Relaxed structures from a DFT study of Hf on Al's site next to a vacancy of Al in AlN (P63mc)

They can include metastable forms and reference structures, such as a clean host or a free molecule. Learned potentials proposed many of the starting structures, and made any amorphous part.

A periodic cell (Al148HfN150, net moment 2 μB), relaxed in r2SCAN:
299
Lattice="15.5355 0 0 -7.7677 13.4541 0 0 0 14.9367" pbc="T T T"
Al 3.111 1.797 0
Al 6.204 1.799 0.005
Al 9.273 1.813 0.038
Al 12.479 1.804 0.026
Al -1.545 4.49 0
Al 1.556 4.483 -0.001
Al 4.66 4.479 0
Al 7.765 4.484 0.002
Al 10.876 4.481 0.001
Al -3.107 7.175 -0.001
Al -0.001 7.165 0
Al 1.57 9.817 0.026
Al -1.55 9.867 0.001
Al -3.109 12.559 0.002
Al -0.042 12.589 0.038
N 4.638 9.677 1.844
N 6.366 12.67 1.844
N 0.026 1.83 1.897
N 3.111 1.798 1.9
N 6.204 1.799 1.904
N 9.277 1.842 1.916
N 12.431 1.799 1.915
N -1.553 4.489 1.902
N 1.555 4.484 1.899
N 4.658 4.478 1.9
N 7.76 4.49 1.901
N 10.871 4.489 1.903
N 3.088 7.134 1.897
N 6.223 7.14 1.898
N -3.109 7.176 1.9
N -0.004 7.172 1.902
N 9.319 7.176 1.9
N -4.663 9.867 1.9
N -1.56 9.866 1.903
N 1.55 9.861 1.915
N 7.756 9.872 1.892
N -6.18 12.566 1.898
N -3.116 12.561 1.901
N -0.064 12.57 1.916
N 2.904 12.674 2.011
Hf 4.591 11.7 2.166
Al 1.562 0.905 2.489
Al 4.657 0.898 2.493
Al 7.751 0.906 2.51
Al 10.824 0.959 2.503
Al 14.019 0.96 2.5
Al 0.006 3.605 2.495
Al 3.106 3.588 2.491
Al 6.21 3.59 2.493
Al 9.308 3.615 2.504
Al 12.426 3.6 2.497
Al -1.559 6.281 2.493
Al 1.541 6.264 2.495
Al 4.658 6.266 2.489
Al 7.772 6.271 2.496
Al 10.873 6.283 2.49
Al 3.071 8.905 2.5
Al 6.23 8.92 2.484
Al -3.112 8.967 2.49
Al -0.012 8.964 2.497
Al 9.318 8.971 2.485
Al -4.653 11.659 2.496
Al -1.584 11.657 2.504
Al 1.473 11.672 2.503
Al 7.818 11.67 2.484
N 4.662 11.659 4.335
N 1.551 0.899 4.391
N 4.656 0.898 4.393
N 7.761 0.9 4.406
N 10.866 0.935 4.41
N 13.983 0.908 4.392
N -0.002 3.593 4.395
N 3.104 3.589 4.392
N 6.211 3.59 4.393
N 9.314 3.602 4.401
N 12.427 3.597 4.395
N -1.558 6.281 4.392
N 1.548 6.277 4.395
N 4.657 6.278 4.391
N 7.765 6.281 4.395
N 10.871 6.283 4.39
N -3.113 8.969 4.39
N -0.01 8.965 4.395
N 3.097 8.962 4.392
N 6.213 8.965 4.38
N 9.316 8.972 4.386
N 1.516 11.648 4.41
N -4.665 11.66 4.395
N -1.569 11.658 4.401
N 7.77 11.663 4.38
Al 3.09 12.566 4.924
Al 0.002 1.799 4.987
Al 3.104 1.796 4.982
Al 6.207 1.798 4.986
Al 9.312 1.807 4.995
Al 12.425 1.804 4.988
Al -1.555 4.489 4.984
Al 1.552 4.485 4.986
Al 4.657 4.485 4.982
Al 7.761 4.49 4.988
Al 10.872 4.491 4.985
Al -3.111 7.177 4.982
Al -0.005 7.174 4.984
Al 3.103 7.17 4.987
Al 6.21 7.175 4.982
Al 9.318 7.179 4.98
Al -4.666 9.866 4.98
Al -1.561 9.865 4.985
Al 1.543 9.863 4.988
Al 4.657 9.868 4.96
Al 7.763 9.869 4.975
Al -6.216 12.56 4.982
Al -3.116 12.559 4.988
Al -0.017 12.558 4.995
Al 6.21 12.559 4.96
N 3.106 12.557 6.849
N -0.001 1.795 6.883
N 3.104 1.795 6.88
N 6.208 1.797 6.883
N 9.315 1.799 6.891
N 12.43 1.797 6.887
N -1.555 4.487 6.882
N 1.552 4.485 6.883
N 4.658 4.486 6.88
N 7.763 4.488 6.885
N 10.873 4.488 6.882
N -3.11 7.176 6.881
N -0.003 7.175 6.882
N 3.105 7.175 6.883
N 6.211 7.179 6.881
N 9.319 7.178 6.879
N -4.664 9.866 6.879
N -1.558 9.865 6.882
N 1.551 9.863 6.887
N 4.658 9.87 6.863
N 7.762 9.869 6.877
N -6.22 12.557 6.881
N -3.113 12.559 6.885
N -0.008 12.559 6.891
N 6.209 12.557 6.863
Al 1.552 0.898 7.47
Al 4.657 0.898 7.472
Al 7.761 0.9 7.47
Al 10.873 0.89 7.46
Al 13.981 0.892 7.469
Al -0.002 3.589 7.471
Al 3.105 3.588 7.47
Al 6.211 3.589 7.472
Al 9.319 3.593 7.472
Al 12.427 3.591 7.47
Al -1.557 6.28 7.472
Al 1.551 6.279 7.471
Al 4.659 6.278 7.47
Al 7.765 6.282 7.47
Al 10.872 6.281 7.471
Al -3.111 8.969 7.471
Al -0.004 8.968 7.47
Al 3.11 8.972 7.469
Al 6.207 8.975 7.469
Al 9.317 8.971 7.468
Al -4.666 11.66 7.47
Al -1.559 11.659 7.472
Al 1.558 11.664 7.46
Al 4.654 11.664 7.458
Al 7.759 11.663 7.469
N 1.555 0.898 9.366
N 4.659 0.897 9.37
N 7.763 0.899 9.365
N 10.875 0.888 9.369
N 13.984 0.889 9.37
N -0.001 3.588 9.368
N 3.107 3.587 9.369
N 6.213 3.588 9.37
N 9.322 3.591 9.369
N 12.428 3.59 9.367
N -1.555 6.279 9.37
N 1.552 6.279 9.368
N 4.66 6.276 9.366
N 7.768 6.28 9.368
N 10.874 6.279 9.37
N -3.109 8.969 9.37
N -0.003 8.968 9.367
N 3.114 8.971 9.37
N 6.208 8.973 9.372
N 9.32 8.97 9.366
N -4.662 11.659 9.368
N -1.556 11.658 9.369
N 1.56 11.663 9.369
N 4.66 11.66 9.362
N 7.761 11.663 9.372
Al 9.319 1.793 9.946
Al 12.43 1.794 9.944
Al 1.554 9.863 9.944
Al -0.001 12.559 9.946
Al 0.001 1.793 9.954
Al 3.107 1.794 9.958
Al 6.213 1.794 9.959
Al -1.554 4.485 9.958
Al 1.553 4.484 9.956
Al 4.66 4.484 9.958
Al 7.767 4.485 9.957
Al 10.875 4.485 9.959
Al -3.108 7.176 9.96
Al -0.001 7.175 9.958
Al 3.108 7.174 9.954
Al 6.212 7.175 9.953
Al 9.32 7.176 9.958
Al -4.662 9.866 9.958
Al -1.554 9.865 9.959
Al 4.66 9.878 9.981
Al 7.766 9.867 9.956
Al -6.215 12.558 9.953
Al -3.108 12.557 9.957
Al 3.118 12.55 9.973
Al 6.204 12.551 9.981
N 9.317 1.792 11.841
N 12.434 1.797 11.839
N 6.215 7.167 11.849
N 1.553 9.859 11.839
N -6.207 12.559 11.849
N -0.001 12.561 11.841
N 0.007 1.796 11.851
N 3.11 1.794 11.857
N 6.215 1.793 11.859
N -1.553 4.484 11.857
N 1.555 4.483 11.854
N 4.661 4.481 11.857
N 7.768 4.481 11.855
N 10.876 4.482 11.86
N -3.107 7.175 11.86
N 0 7.174 11.857
N 3.108 7.167 11.851
N 9.323 7.173 11.857
N -4.658 9.865 11.857
N -1.551 9.866 11.86
N 4.659 9.875 11.888
N 7.773 9.863 11.852
N 3.122 12.548 11.892
N -3.104 12.558 11.855
N 6.206 12.553 11.888
Al 1.557 0.896 12.442
Al 4.662 0.896 12.445
Al 7.77 0.895 12.442
Al 10.877 0.893 12.409
Al 13.985 0.905 12.433
Al 0.002 3.589 12.442
Al 3.108 3.587 12.445
Al 6.215 3.586 12.445
Al 9.322 3.582 12.443
Al 12.43 3.584 12.446
Al -1.553 6.278 12.446
Al 1.553 6.275 12.442
Al 4.662 6.275 12.442
Al 7.77 6.274 12.442
Al 10.876 6.276 12.448
Al -3.105 8.969 12.448
Al 0.004 8.969 12.446
Al 3.101 8.961 12.433
Al 6.222 8.961 12.439
Al 9.325 8.967 12.447
Al -4.656 11.659 12.442
Al -1.549 11.662 12.443
Al 1.558 11.659 12.409
Al 7.779 11.657 12.439
Al 4.658 11.661 12.595
N 1.564 0.899 14.345
N 4.661 0.897 14.347
N 7.758 0.902 14.349
N 14.006 0.922 14.328
N 10.872 1.148 14.277
N 0.005 3.595 14.342
N 3.108 3.587 14.346
N 6.214 3.587 14.347
N 9.316 3.594 14.344
N 12.438 3.595 14.349
N -1.554 6.278 14.346
N 1.549 6.27 14.342
N 4.663 6.267 14.345
N 7.78 6.264 14.341
N 10.878 6.275 14.348
N 3.097 8.935 14.328
N 6.253 8.913 14.329
N -3.103 8.968 14.348
N -0.002 8.957 14.349
N 9.331 8.963 14.347
N 1.334 11.536 14.277
N -4.643 11.656 14.341
N -1.562 11.661 14.344
N 7.836 11.654 14.329
N 4.812 11.572 14.475
Al 0.02 1.806 14.933
Al 6.227 7.145 14.934
Al 3.106 7.151 14.933
Al 9.324 7.171 14.934
Al 4.682 9.786 14.87
Al -4.656 9.865 14.934
Al 7.772 9.863 14.92
Al -6.182 12.56 14.934
Al 6.294 12.577 14.87

A periodic cell (Al148HfN150, charge -1, net moment 1 μB), relaxed in r2SCAN:
299
Lattice="15.5355 0 0 -7.7677 13.4541 0 0 0 14.9367" pbc="T T T"
Al 9.277 1.855 0
Al -1.549 4.495 0.006
Al 1.552 4.482 0
Al 4.656 4.482 0.002
Al 7.755 4.499 0.005
Al -3.11 7.177 0.001
Al -0.013 7.155 0.009
Al 3.106 7.164 0.006
Al 6.221 7.157 0.007
Al 9.32 7.175 0.002
Al 1.509 9.798 0.023
Al 4.699 9.801 0.012
Al -4.662 9.866 0.002
Al -1.565 9.867 0.006
Al 7.777 9.858 0
Al -6.203 12.558 0.006
Al -3.129 12.557 0.001
N 3.127 12.567 1.843
N -0.004 1.792 1.897
N 3.101 1.795 1.899
N 6.204 1.801 1.899
N 9.313 1.804 1.898
N 12.431 1.803 1.891
N -1.555 4.483 1.906
N 1.551 4.481 1.901
N 4.656 4.483 1.903
N 7.763 4.488 1.906
N 10.872 4.486 1.901
N -3.11 7.173 1.903
N -0.007 7.161 1.909
N 3.108 7.163 1.905
N 6.214 7.17 1.908
N 9.318 7.174 1.903
N 1.549 9.813 1.93
N -4.665 9.865 1.904
N -1.559 9.862 1.909
N 4.664 9.853 1.905
N 7.767 9.864 1.903
N -6.217 12.558 1.907
N -3.124 12.559 1.905
N -0.043 12.575 1.915
N 6.223 12.556 1.893
Al 1.544 11.656 2.391
Al 1.55 0.898 2.49
Al 4.656 0.897 2.488
Al 7.757 0.899 2.489
Al 10.873 0.893 2.463
Al 13.977 0.895 2.485
Al -0.002 3.585 2.49
Al 3.104 3.586 2.491
Al 6.209 3.587 2.491
Al 9.318 3.59 2.494
Al 12.425 3.589 2.492
Al -1.559 6.274 2.497
Al 1.551 6.274 2.493
Al 4.66 6.273 2.495
Al 7.767 6.277 2.497
Al 10.872 6.278 2.491
Al -3.111 8.968 2.491
Al -0.01 8.957 2.504
Al 3.107 8.957 2.502
Al 6.217 8.965 2.498
Al 9.321 8.968 2.492
Al -4.666 11.659 2.494
Al -1.567 11.662 2.495
Al 4.657 11.662 2.467
Al 7.768 11.658 2.494
N 1.555 11.661 4.339
N 1.551 0.898 4.39
N 4.657 0.898 4.388
N 7.767 0.903 4.39
N 10.874 0.896 4.369
N 13.978 0.895 4.388
N -0.001 3.586 4.39
N 3.105 3.587 4.391
N 6.211 3.589 4.39
N 9.32 3.589 4.392
N 12.426 3.585 4.392
N -1.558 6.275 4.394
N 1.552 6.276 4.392
N 4.66 6.276 4.393
N 7.767 6.278 4.394
N 10.873 6.278 4.39
N -3.113 8.966 4.389
N -0.007 8.964 4.4
N 3.112 8.965 4.4
N 6.215 8.968 4.395
N 9.319 8.968 4.391
N -4.665 11.659 4.392
N -1.562 11.658 4.393
N 4.659 11.66 4.372
N 7.764 11.66 4.393
Al -0.004 1.792 4.979
Al 3.107 1.793 4.981
Al 6.213 1.792 4.979
Al 9.324 1.789 4.977
Al 12.419 1.787 4.98
Al -1.556 4.482 4.981
Al 1.552 4.483 4.982
Al 4.659 4.483 4.983
Al 7.765 4.482 4.981
Al 10.873 4.484 4.98
Al -3.11 7.175 4.981
Al -0.002 7.173 4.983
Al 3.106 7.174 4.983
Al 6.212 7.174 4.983
Al 9.32 7.175 4.982
Al -4.662 9.866 4.981
Al -1.559 9.866 4.978
Al 1.552 9.88 4.961
Al 4.66 9.873 4.981
Al 7.767 9.866 4.981
Al -6.216 12.558 4.98
Al -3.109 12.558 4.98
Al 0.009 12.552 4.958
Al 3.097 12.553 4.96
Al 6.204 12.554 4.981
N -0.001 1.794 6.878
N 3.107 1.794 6.88
N 6.212 1.794 6.874
N 9.329 1.791 6.878
N 12.422 1.79 6.883
N -1.553 4.484 6.878
N 1.553 4.485 6.881
N 4.66 4.484 6.881
N 7.766 4.484 6.878
N 10.874 4.487 6.876
N -3.109 7.176 6.879
N 0.001 7.173 6.878
N 3.106 7.174 6.878
N 6.213 7.175 6.88
N 9.321 7.176 6.879
N -4.662 9.866 6.878
N -1.559 9.864 6.869
N 1.553 9.878 6.871
N 4.663 9.876 6.882
N 7.769 9.866 6.877
N -6.215 12.559 6.877
N -3.108 12.56 6.874
N 0.008 12.553 6.863
N 3.107 12.558 6.866
N 6.207 12.555 6.884
Al 1.554 0.897 7.47
Al 4.664 0.895 7.473
Al 7.769 0.891 7.463
Al 10.872 0.882 7.495
Al 13.98 0.897 7.468
Al 0 3.588 7.47
Al 3.107 3.587 7.472
Al 6.214 3.583 7.471
Al 9.322 3.585 7.466
Al 12.426 3.588 7.465
Al -1.554 6.281 7.469
Al 1.553 6.281 7.472
Al 4.659 6.279 7.471
Al 7.767 6.277 7.468
Al 10.875 6.279 7.47
Al -3.106 8.972 7.47
Al -0.002 8.975 7.456
Al 3.104 8.974 7.457
Al 6.214 8.972 7.466
Al 9.322 8.97 7.47
Al -4.657 11.662 7.469
Al -1.548 11.661 7.462
Al 1.561 11.672 7.491
Al 4.645 11.669 7.496
Al 7.767 11.66 7.465
N 7.769 0.902 9.345
N -0.007 8.973 9.347
N 3.11 8.969 9.348
N -1.556 11.652 9.345
N 1.557 0.899 9.368
N 4.664 0.896 9.371
N 10.875 0.886 9.403
N 13.989 0.902 9.363
N 0.002 3.591 9.368
N 3.107 3.589 9.371
N 6.213 3.588 9.367
N 9.322 3.595 9.36
N 12.43 3.597 9.359
N -1.553 6.284 9.366
N 1.554 6.283 9.372
N 4.66 6.28 9.369
N 7.769 6.28 9.365
N 10.875 6.281 9.368
N -3.109 8.969 9.367
N 6.221 8.967 9.362
N 9.323 8.969 9.367
N -4.657 11.66 9.364
N 1.57 11.674 9.394
N 4.651 11.667 9.403
N 7.776 11.658 9.359
Al 9.309 1.795 9.948
Al 1.549 9.883 9.935
Al 4.66 9.86 9.945
Al 0.005 1.797 9.96
Al 3.114 1.792 9.962
Al 6.225 1.785 9.969
Al 12.434 1.802 9.952
Al -1.552 4.491 9.954
Al 1.555 4.49 9.961
Al 4.663 4.484 9.959
Al 7.766 4.484 9.954
Al 10.874 4.486 9.956
Al -3.107 7.179 9.958
Al 0 7.189 9.957
Al 3.106 7.186 9.959
Al 6.215 7.175 9.954
Al 9.321 7.176 9.956
Al -4.658 9.869 9.957
Al -1.552 9.875 9.956
Al 7.771 9.868 9.955
Al -6.206 12.557 9.955
Al -3.093 12.552 9.966
Al -0.001 12.554 10.006
Al 6.225 12.561 9.951
Al 3.091 12.551 10.128
N 9.307 1.827 11.838
N 12.47 1.856 11.84
N 1.548 9.63 11.786
N 4.687 9.841 11.839
N -0.165 12.639 11.809
N 6.293 12.565 11.839
N 0.01 1.802 11.859
N 3.109 1.798 11.86
N 6.207 1.821 11.865
N -1.543 4.502 11.852
N 1.556 4.492 11.861
N 4.658 4.491 11.859
N 7.762 4.496 11.853
N 10.874 4.496 11.857
N -3.111 7.177 11.859
N -0.01 7.171 11.856
N 3.116 7.173 11.862
N 6.219 7.169 11.853
N 9.32 7.176 11.857
N -4.666 9.864 11.858
N -1.572 9.862 11.856
N 7.777 9.863 11.857
N -6.2 12.56 11.852
N -3.139 12.553 11.859
N 3.285 12.652 12.012
Al 1.56 0.897 12.444
Al 4.672 0.89 12.44
Al 7.775 0.869 12.44
Al 13.984 0.9 12.431
Al 10.893 0.984 12.38
Al 0.002 3.594 12.444
Al 3.109 3.589 12.446
Al 6.214 3.594 12.448
Al 9.312 3.602 12.442
Al 12.44 3.62 12.445
Al -1.557 6.285 12.448
Al 1.551 6.29 12.446
Al 4.666 6.277 12.448
Al 7.769 6.279 12.446
Al 10.873 6.284 12.448
Al -3.113 8.973 12.449
Al 6.232 8.956 12.445
Al 9.326 8.966 12.448
Al 4.757 11.639 12.383
Al -4.66 11.659 12.449
Al -1.546 11.671 12.445
Al 7.804 11.657 12.446
Al -0.042 8.971 12.471
Al 3.143 8.974 12.469
N 1.55 0.896 14.348
N 4.653 0.898 14.349
N 13.97 0.891 14.341
N 10.851 1.101 14.291
N -0.003 3.588 14.348
N 3.104 3.588 14.348
N 9.301 3.634 14.345
N 12.439 3.627 14.346
N -1.561 6.275 14.349
N 7.769 6.28 14.348
N 10.872 6.286 14.348
N 6.244 8.93 14.346
N 9.325 8.964 14.349
N 4.829 11.536 14.293
N 7.806 11.651 14.347
N 7.763 0.905 14.356
N 6.209 3.596 14.352
N 1.55 6.275 14.351
N 4.662 6.274 14.351
N -0.039 8.925 14.358
N -3.117 8.964 14.351
N 3.114 8.961 14.362
N -1.615 11.648 14.353
N -4.672 11.655 14.351
N 1.38 11.545 14.551
Hf 3.047 12.52 14.574
Al -0.003 1.793 14.931
Al 3.105 1.795 14.934
Al 6.207 1.796 14.931
Al 12.442 1.844 14.931
Al 10.87 4.496 14.934
Al -0.076 12.547 14.928
Al 6.267 12.546 14.933

A periodic cell (Al148HfN150, charge -2), relaxed in r2SCAN:
299
Lattice="15.5355 0 0 -7.7677 13.4541 0 0 0 14.9367" pbc="T T T"
Al 9.273 1.857 0.001
Al -1.551 4.494 0.006
Al 4.654 4.482 0.004
Al 7.753 4.501 0.007
Al -3.109 7.178 0
Al 6.22 7.156 0.007
Al 9.321 7.176 0.002
Al 4.691 9.794 0.001
Al -4.66 9.865 0
Al -6.205 12.556 0.006
N 3.134 12.574 1.832
N -0.006 1.791 1.898
N 3.098 1.794 1.9
N 6.2 1.804 1.901
N 9.311 1.806 1.9
N 12.431 1.804 1.892
N -1.556 4.482 1.907
N 1.549 4.478 1.9
N 4.654 4.482 1.905
N 7.762 4.489 1.909
N 10.871 4.487 1.903
N -3.111 7.173 1.903
N -0.009 7.158 1.903
N 3.108 7.159 1.901
N 6.214 7.17 1.909
N 9.318 7.175 1.904
N 1.549 9.809 1.915
N -4.666 9.865 1.903
N -1.56 9.863 1.902
N 4.665 9.853 1.9
N 7.767 9.864 1.903
N -6.219 12.558 1.907
N -3.128 12.56 1.903
N -0.053 12.583 1.915
N 6.223 12.555 1.892
Al 1.546 11.657 2.351
Al 1.549 0.897 2.49
Al 4.655 0.897 2.487
Al 7.755 0.901 2.489
Al 10.872 0.888 2.458
Al 13.974 0.893 2.485
Al -0.003 3.585 2.49
Al 3.102 3.586 2.491
Al 6.207 3.588 2.492
Al 9.317 3.59 2.495
Al 12.424 3.589 2.493
Al -1.558 6.276 2.493
Al 1.55 6.275 2.487
Al 4.657 6.274 2.492
Al 7.766 6.279 2.498
Al 10.873 6.28 2.491
Al -3.108 8.97 2.486
Al -0.007 8.958 2.489
Al 3.103 8.958 2.489
Al 6.213 8.966 2.495
Al 9.32 8.969 2.491
Al -4.666 11.659 2.493
Al -1.568 11.662 2.489
Al 4.651 11.663 2.458
Al 7.765 11.657 2.493
N 1.554 11.662 4.32
N 1.549 0.898 4.39
N 4.655 0.898 4.387
N 7.765 0.905 4.39
N 10.872 0.896 4.368
N 13.976 0.895 4.389
N -0.002 3.585 4.39
N 3.103 3.587 4.391
N 6.21 3.589 4.391
N 9.319 3.59 4.393
N 12.425 3.585 4.393
N -1.558 6.275 4.392
N 1.551 6.275 4.387
N 4.659 6.276 4.391
N 7.767 6.279 4.395
N 10.872 6.278 4.39
N -3.114 8.967 4.386
N -0.008 8.963 4.389
N 3.112 8.965 4.39
N 6.214 8.968 4.393
N 9.319 8.969 4.39
N -4.667 11.659 4.392
N -1.564 11.657 4.389
N 4.658 11.66 4.368
N 7.763 11.66 4.393
Al -0.006 1.792 4.98
Al 3.106 1.793 4.982
Al 6.213 1.791 4.979
Al 9.324 1.788 4.977
Al 12.416 1.785 4.981
Al -1.556 4.483 4.981
Al 1.551 4.486 4.982
Al 4.658 4.484 4.983
Al 7.764 4.482 4.982
Al 10.872 4.485 4.981
Al -3.108 7.177 4.98
Al -0.001 7.177 4.979
Al 3.103 7.177 4.979
Al 6.21 7.175 4.982
Al 9.32 7.176 4.982
Al -4.661 9.866 4.98
Al -1.556 9.866 4.975
Al 1.551 9.882 4.951
Al 4.656 9.873 4.977
Al 7.766 9.865 4.981
Al 0.012 12.548 4.951
Al 3.091 12.549 4.955
Al -6.217 12.557 4.981
Al -3.107 12.557 4.979
Al 6.2 12.552 4.981
N -0.002 1.794 6.878
N 3.106 1.794 6.881
N 6.211 1.794 6.873
N 9.33 1.791 6.877
N 12.42 1.789 6.885
N -1.554 4.484 6.878
N 1.552 4.485 6.881
N 4.659 4.484 6.88
N 7.766 4.484 6.878
N 10.874 4.488 6.876
N -3.108 7.176 6.877
N 0.001 7.174 6.873
N 3.105 7.174 6.873
N 6.212 7.175 6.878
N 9.321 7.176 6.879
N -4.661 9.866 6.877
N -1.558 9.865 6.865
N 1.553 9.878 6.857
N 4.662 9.876 6.877
N 7.769 9.865 6.876
N -6.216 12.558 6.878
N -3.108 12.56 6.873
N 0.009 12.552 6.857
N 3.103 12.556 6.863
N 6.205 12.554 6.885
Al 1.553 0.897 7.472
Al 4.665 0.894 7.476
Al 7.769 0.887 7.464
Al 10.868 0.876 7.5
Al 13.978 0.895 7.469
Al -0.001 3.589 7.472
Al 3.106 3.588 7.474
Al 6.213 3.583 7.473
Al 9.321 3.584 7.467
Al 12.425 3.587 7.466
Al -1.55 6.284 7.471
Al 1.552 6.285 7.476
Al 4.655 6.281 7.473
Al 7.765 6.278 7.469
Al 10.876 6.28 7.471
Al -3.102 8.974 7.472
Al 0.004 8.979 7.465
Al 3.098 8.977 7.464
Al 6.21 8.973 7.467
Al 9.323 8.971 7.471
Al -4.655 11.662 7.471
Al -1.544 11.66 7.465
Al 1.557 11.663 7.506
Al 4.638 11.667 7.5
Al 7.765 11.659 7.466
N 7.769 0.906 9.341
N -0.009 8.972 9.343
N 3.115 8.967 9.341
N -1.556 11.652 9.343
N 1.555 0.898 9.369
N 4.663 0.896 9.372
N 10.873 0.883 9.408
N 13.987 0.901 9.364
N 0.001 3.59 9.369
N 3.106 3.588 9.372
N 6.213 3.588 9.366
N 9.322 3.597 9.36
N 12.429 3.596 9.359
N -1.553 6.283 9.364
N 1.553 6.283 9.372
N 4.66 6.278 9.366
N 7.769 6.28 9.364
N 10.875 6.282 9.368
N -3.109 8.969 9.366
N 6.222 8.967 9.36
N 9.324 8.97 9.368
N -4.658 11.66 9.364
N 1.565 11.668 9.398
N 4.647 11.667 9.408
N 7.775 11.658 9.359
Al 9.305 1.794 9.949
Al 4.652 9.854 9.949
Al 0.003 1.796 9.962
Al 3.114 1.792 9.965
Al 6.227 1.784 9.974
Al 12.431 1.8 9.952
Al -1.552 4.494 9.957
Al 1.555 4.493 9.965
Al 4.662 4.487 9.963
Al 7.765 4.485 9.955
Al 10.874 4.487 9.957
Al -3.103 7.181 9.96
Al 0.003 7.198 9.972
Al 3.104 7.193 9.974
Al 6.212 7.175 9.955
Al 9.322 7.177 9.957
Al -4.655 9.869 9.96
Al -1.542 9.874 9.961
Al 1.551 9.872 10.03
Al 7.768 9.866 9.957
Al -3.087 12.55 9.972
Al -6.207 12.555 9.957
Al 0.003 12.553 10.03
Al 6.22 12.558 9.952
Al 3.075 12.539 10.144
N 9.303 1.836 11.837
N 12.47 1.86 11.839
N 1.561 9.657 11.814
N 4.687 9.83 11.837
N 6.291 12.561 11.839
N -0.178 12.669 11.814
N 0.006 1.798 11.861
N 3.107 1.796 11.862
N 6.198 1.839 11.867
N -1.548 4.495 11.854
N 1.554 4.485 11.862
N 4.66 4.486 11.86
N 7.762 4.5 11.853
N 10.873 4.498 11.858
N -0.025 7.146 11.862
N 3.137 7.14 11.867
N -3.114 7.176 11.86
N 6.224 7.165 11.854
N 9.321 7.176 11.857
N -4.665 9.862 11.86
N -1.565 9.861 11.856
N 7.777 9.86 11.858
N -6.203 12.558 11.854
N -3.146 12.551 11.862
N 3.295 12.667 12.034
Al 1.558 0.895 12.444
Al 4.675 0.888 12.438
Al 7.76 0.875 12.434
Al 13.978 0.896 12.43
Al 10.889 0.998 12.379
Al 0 3.594 12.444
Al 3.109 3.59 12.445
Al 6.211 3.599 12.45
Al 9.31 3.605 12.444
Al 12.439 3.621 12.446
Al -1.557 6.283 12.449
Al 1.552 6.297 12.438
Al 4.668 6.272 12.45
Al 7.77 6.281 12.447
Al 10.874 6.287 12.448
Al -3.098 8.976 12.447
Al 0.026 8.986 12.436
Al 3.084 8.975 12.434
Al 6.223 8.952 12.444
Al 9.327 8.966 12.448
Al 4.754 11.623 12.379
Al -4.66 11.657 12.449
Al -1.527 11.676 12.436
Al 7.801 11.654 12.446
N 1.548 0.895 14.349
N 4.651 0.899 14.35
N 13.966 0.889 14.341
N 10.847 1.111 14.291
N -0.005 3.585 14.349
N 3.103 3.587 14.349
N 9.299 3.638 14.347
N 12.437 3.626 14.348
N 1.55 6.271 14.35
N 7.771 6.281 14.35
N 6.246 8.927 14.347
N 4.831 11.53 14.291
N 7.805 11.65 14.348
N 7.758 0.917 14.357
N 6.208 3.6 14.356
N -1.566 6.27 14.353
N 4.667 6.269 14.356
N 10.871 6.286 14.35
N -0.042 8.921 14.351
N -3.118 8.964 14.351
N 3.119 8.952 14.357
N 9.326 8.964 14.35
N -4.675 11.655 14.353
N -1.617 11.65 14.351
Hf 3.042 12.521 14.528
N 1.378 11.56 14.604
Al -0.007 1.791 14.93
Al 3.103 1.794 14.933
Al 6.204 1.8 14.932
Al 12.437 1.843 14.931
Al 1.551 4.483 14.933
Al 10.87 4.497 14.935
Al -0.013 7.159 14.933
Al 3.106 7.166 14.932
Al 1.511 9.795 14.923
Al -1.556 9.866 14.928
Al 7.775 9.857 14.935
Al 6.261 12.542 14.931
Al -3.129 12.555 14.933
Al -0.084 12.557 14.923
